Relaxed structures from a DFT study of the reaction O-H* + SiMe3(OMe) + H2O → O-SiMe3* + MeOH + H2O (first ligand exchange) on α-cristobalite SiO2(101) with 4.9 single silanols per nm²

They can include metastable forms and reference structures, such as a clean host or a free molecule. Learned potentials proposed many of the starting structures, and made any amorphous part.

A slab (C3H24O64Si33), relaxed in r2SCAN+rVV10 with the first 40 atoms held:
124
Lattice="12.8567 0 0 -2.0524 12.6918 0 0 0 27.5" pbc="T T F"
H 7.08 2.814 6
H 3.353 5.987 6
H -0.375 9.16 6
H 8.755 12.333 6
H 1.73 0.184 6.474
H 10.859 3.357 6.474
H 7.132 6.53 6.474
H 3.405 9.703 6.474
O 5.86 1.102 7.332
O 2.133 4.275 7.332
O 11.262 7.448 7.332
O 7.535 10.621 7.332
Si 6.589 2.542 7.355
Si 2.862 5.715 7.355
Si -0.866 8.888 7.355
Si 8.264 12.061 7.355
Si 2.254 0.294 7.843
O 9.266 0.518 7.774
Si 11.383 3.467 7.843
O 5.539 3.691 7.774
Si 7.656 6.64 7.843
O 1.812 6.864 7.774
Si 3.929 9.813 7.843
O 10.942 10.037 7.774
O 0 2.816 7.898
O 9.129 5.989 7.898
O 5.402 9.162 7.898
O 1.675 12.335 7.898
Si 5.232 0.017 8.345
O 2.383 1.84 8.29
Si 1.505 3.19 8.345
O 11.512 5.013 8.29
Si 10.634 6.363 8.345
O 7.785 8.186 8.29
Si 6.907 9.536 8.345
O 4.058 11.358 8.29
O 7.806 2.577 8.414
O 4.078 5.75 8.414
O 0.351 8.923 8.414
O 9.48 12.096 8.414
Si 10.774 11.237 8.848
Si 9.108 1.719 8.853
O 10.408 2.677 8.864
Si 5.378 4.894 8.853
O 6.681 5.848 8.863
Si 1.65 8.065 8.853
O 2.952 9.02 8.864
O -0.775 12.188 8.866
O 5.255 0.63 9.84
O 1.526 3.821 9.83
O 10.667 7.009 9.821
O 6.93 10.181 9.821
O 10.525 10.653 10.331
O 8.935 1.15 10.354
O 5.193 4.334 10.358
O 1.459 7.488 10.35
O 9.224 5.326 11.218
O 5.476 8.518 11.231
Si 4.609 0.399 11.3
O 0.109 2.134 11.261
Si 0.871 3.563 11.278
Si 9.996 6.748 11.258
Si 6.265 9.933 11.265
O 1.736 11.696 11.29
O 3.618 1.632 11.632
O -0.154 4.762 11.625
O 8.964 7.939 11.598
O 5.252 11.138 11.614
Si 9.415 1.357 11.889
Si 5.683 4.548 11.888
Si 1.936 7.697 11.884
Si 11.05 10.823 11.851
O -0.341 10.169 11.987
O 10.885 0.74 12.137
O 7.153 3.931 12.122
O 3.41 7.089 12.122
O 9.536 2.924 12.266
O 5.799 6.113 12.273
O 2.042 9.258 12.278
O -1.659 12.381 12.252
O 5.768 0.4 12.429
Si 12.439 1.08 12.384
O 2.034 3.593 12.404
Si 8.701 4.299 12.365
O 11.155 6.765 12.388
Si 4.951 7.484 12.37
O 7.431 9.936 12.386
Si 1.169 10.618 12.359
Si 8.74 9.061 12.747
O 8.354 0.594 12.832
Si 3.375 2.764 12.763
O 4.637 3.771 12.845
Si -0.382 5.906 12.751
O 0.892 6.899 12.832
O 10.023 10.044 12.831
Si 5.059 12.251 12.781
O 8.918 5.003 13.822
O 5.14 8.188 13.83
O 1.267 11.273 13.82
O -0.178 1.728 13.86
H 0.734 1.705 14.179
O 3.037 2.082 14.203
H 9.811 4.935 14.185
O -0.732 5.222 14.187
H 6.041 8.186 14.183
O 8.398 8.336 14.164
H 4.842 10.579 14.237
O 4.904 11.54 14.227
H 8.722 7.437 14.288
H -0.279 4.405 14.417
H 3.635 1.4 14.524
H 1.292 8.397 15.121
H -1.269 10.062 15.173
H 2.873 9.133 15.38
Si 1.069 10.844 15.417
H -1.22 11.785 15.542
C 1.825 9.167 15.687
C -0.757 10.821 15.771
H 2.949 12.324 16.015
H 3.449 0.409 16.416
C 1.944 12.154 16.409
H 1.778 8.888 16.743
H -0.955 10.6 16.823
H 2.048 11.848 17.452

A slab (C3H24O64Si33), relaxed in r2SCAN+rVV10 with the first 40 atoms held:
124
Lattice="12.8567 0 0 -2.0524 12.6918 0 0 0 27.5" pbc="T T F"
H 7.08 2.814 6
H 3.353 5.987 6
H -0.375 9.16 6
H 8.755 12.333 6
H 1.73 0.184 6.474
H 10.859 3.357 6.474
H 7.132 6.53 6.474
H 3.405 9.703 6.474
O 5.86 1.102 7.332
O 2.133 4.275 7.332
O 11.262 7.448 7.332
O 7.535 10.621 7.332
Si 6.589 2.542 7.355
Si 2.862 5.715 7.355
Si -0.866 8.888 7.355
Si 8.264 12.061 7.355
Si 2.254 0.295 7.843
O 9.267 0.518 7.773
Si 11.383 3.467 7.843
O 5.539 3.691 7.773
Si 7.656 6.64 7.843
O 1.812 6.864 7.773
Si 3.929 9.813 7.843
O 10.941 10.037 7.773
O 0 2.816 7.898
O 9.129 5.989 7.898
O 5.402 9.162 7.898
O 1.675 12.335 7.898
Si 5.232 0.017 8.345
O 2.383 1.84 8.29
Si 1.505 3.19 8.345
O 11.512 5.013 8.29
Si 10.634 6.363 8.345
O 7.785 8.186 8.29
Si 6.907 9.536 8.345
O 4.058 11.358 8.29
O 7.806 2.577 8.414
O 4.078 5.75 8.414
O 0.351 8.923 8.414
O 9.481 12.096 8.414
Si 9.107 1.721 8.849
O 10.408 2.677 8.862
Si 5.378 4.891 8.852
O 6.679 5.848 8.863
Si 1.65 8.064 8.853
O 2.952 9.02 8.864
Si 10.78 11.238 8.854
O -0.775 12.194 8.863
O 5.253 0.658 9.822
O 1.526 3.832 9.824
O 10.662 7.013 9.819
O 6.894 10.167 9.833
O 8.931 1.151 10.349
O 5.191 4.297 10.343
O 1.453 7.49 10.351
O 10.589 10.671 10.356
O 0.061 2.184 11.247
O 9.157 5.388 11.224
O 1.73 11.696 11.24
Si 4.572 0.42 11.26
Si 0.851 3.598 11.265
Si 9.97 6.788 11.252
O 5.44 8.557 11.316
Si 6.239 9.965 11.294
O 3.553 1.632 11.579
O -0.164 4.81 11.591
O 8.972 8.014 11.571
O 5.249 11.196 11.631
Si 9.398 1.404 11.878
Si 5.657 4.527 11.878
Si 1.923 7.698 11.888
Si 11.058 10.886 11.893
O 7.13 3.924 12.145
O 3.385 7.074 12.138
O -0.328 10.276 12.143
O 10.856 0.776 12.164
O 9.532 2.976 12.221
O 5.771 6.098 12.215
O 2.046 9.267 12.255
O -1.68 12.453 12.264
O 5.72 0.446 12.396
Si 12.407 1.144 12.388
O 2.009 3.615 12.397
Si 8.671 4.334 12.362
O 11.122 6.786 12.389
Si 4.927 7.463 12.405
O 7.423 9.985 12.397
Si 1.221 10.647 12.373
Si 3.333 2.747 12.736
Si -0.409 5.928 12.74
Si 8.737 9.111 12.741
O 8.322 0.669 12.83
O 4.602 3.745 12.827
O 0.857 6.929 12.835
O 10.007 10.108 12.846
Si 5.022 12.328 12.771
O 8.906 5.013 13.827
O 1.458 11.328 13.839
O -0.214 1.823 13.852
O 5.107 8.041 13.909
O 2.998 2.007 14.15
O 8.401 8.354 14.144
H 0.694 1.784 14.184
H 9.815 4.978 14.157
O -0.765 5.198 14.153
H 6.012 8.185 14.21
H 2.344 11.211 14.205
O 4.791 11.656 14.21
H 3.352 1.119 14.273
H -0.376 4.333 14.319
H 8.72 7.451 14.253
H 7.768 11.969 14.892
H 7.424 10.321 15.429
H 7.783 1.563 15.624
C 7.261 11.376 15.658
Si 5.453 11.8 15.738
C 7.26 0.87 16.288
H 6.202 1.146 16.291
H 4.571 9.595 16.391
H 7.751 11.584 16.613
C 4.501 10.607 16.796
H 3.443 10.875 16.845
H 7.643 1.028 17.299
H 4.881 10.588 17.819
